Relaxed crystal structures

Ag2CdSiTe3S (Cm), relaxed in HSEsol:
{"group": "Cm", "cell": {"a": 8.463, "b": 8.657, "c": 7.358, "beta": 123.96}, "sites": [["Ag", "4b", 0, 0.2236, 0], ["Cd", "2a", 0.4917, 0, 0.4669], ["Si", "2a", 0.012, 0, 0.4636], ["Te", "2a", 0.6529, 0, 0.2147], ["Te", "4b", 0.1155, 0.2277, 0.7157], ["S", "2a", 0.1181, 0, 0.259]]}

Ag2HgSiTe2Se2 (C2), relaxed in HSEsol:
{"group": "C2", "cell": {"a": 13.501, "b": 6.005, "c": 5.995, "beta": 115.16}, "sites": [["Ag", "4c", 0.2498, 0, 0.2845], ["Hg", "2a", 0, 0.5386, 0], ["Si", "2b", 0, 0.0468, 0.5], ["Te", "4c", 0.1278, 0.7999, 0.8406], ["Se", "4c", 0.1105, 0.2471, 0.375]]}

AgIn3As2Te2 (P-4m2), relaxed in HSEsol:
{"group": "P-4m2", "cell": {"a": 4.362, "c": 12.658}, "sites": [["Ag", "1a", 0, 0, 0], ["In", "1d", 0, 0, 0.5], ["In", "2f", 0.5, 0.5, 0.2665], ["As", "2g", 0, 0.5, 0.383], ["Te", "2g", 0, 0.5, 0.869]]}

Ag2HgSiTe2Se2 (C2), relaxed in HSEsol:
{"group": "C2", "cell": {"a": 8.743, "b": 11.653, "c": 6.106, "beta": 134.5}, "sites": [["Ag", "2a", 0, 0, 0], ["Si", "2a", 0, 0.4971, 0], ["Ag", "2b", 0, 0.7768, 0.5], ["Hg", "2b", 0, 0.2548, 0.5], ["Te", "4c", 0.2779, 0.1225, 0.0215], ["Se", "4c", 0.7175, 0.8913, 0.4409]]}

Ag2HgSiTe2Se2 (P1), no spin, relaxed in HSEsol:
{"group": "P1", "cell": {"a": 8.699, "b": 7.194, "c": 6.173, "alpha": 65.29, "beta": 133.73, "gamma": 127.51}, "sites": [["Ag", "1a", 0, 0, 0.057], ["Ag", "1a", 0.688, 0.5333, 0.4066], ["Hg", "1a", 0.1973, 0.4919, 0.4098], ["Si", "1a", 0.4384, 0.975, 0.9482], ["Te", "1a", 0.3245, 0.2293, 0.9338], ["Te", "1a", 0.776, 0.2307, 0.8977], ["Se", "1a", 0.1175, 0.7387, 0.5345], ["Se", "1a", 0.5732, 0.7949, 0.3998]]}
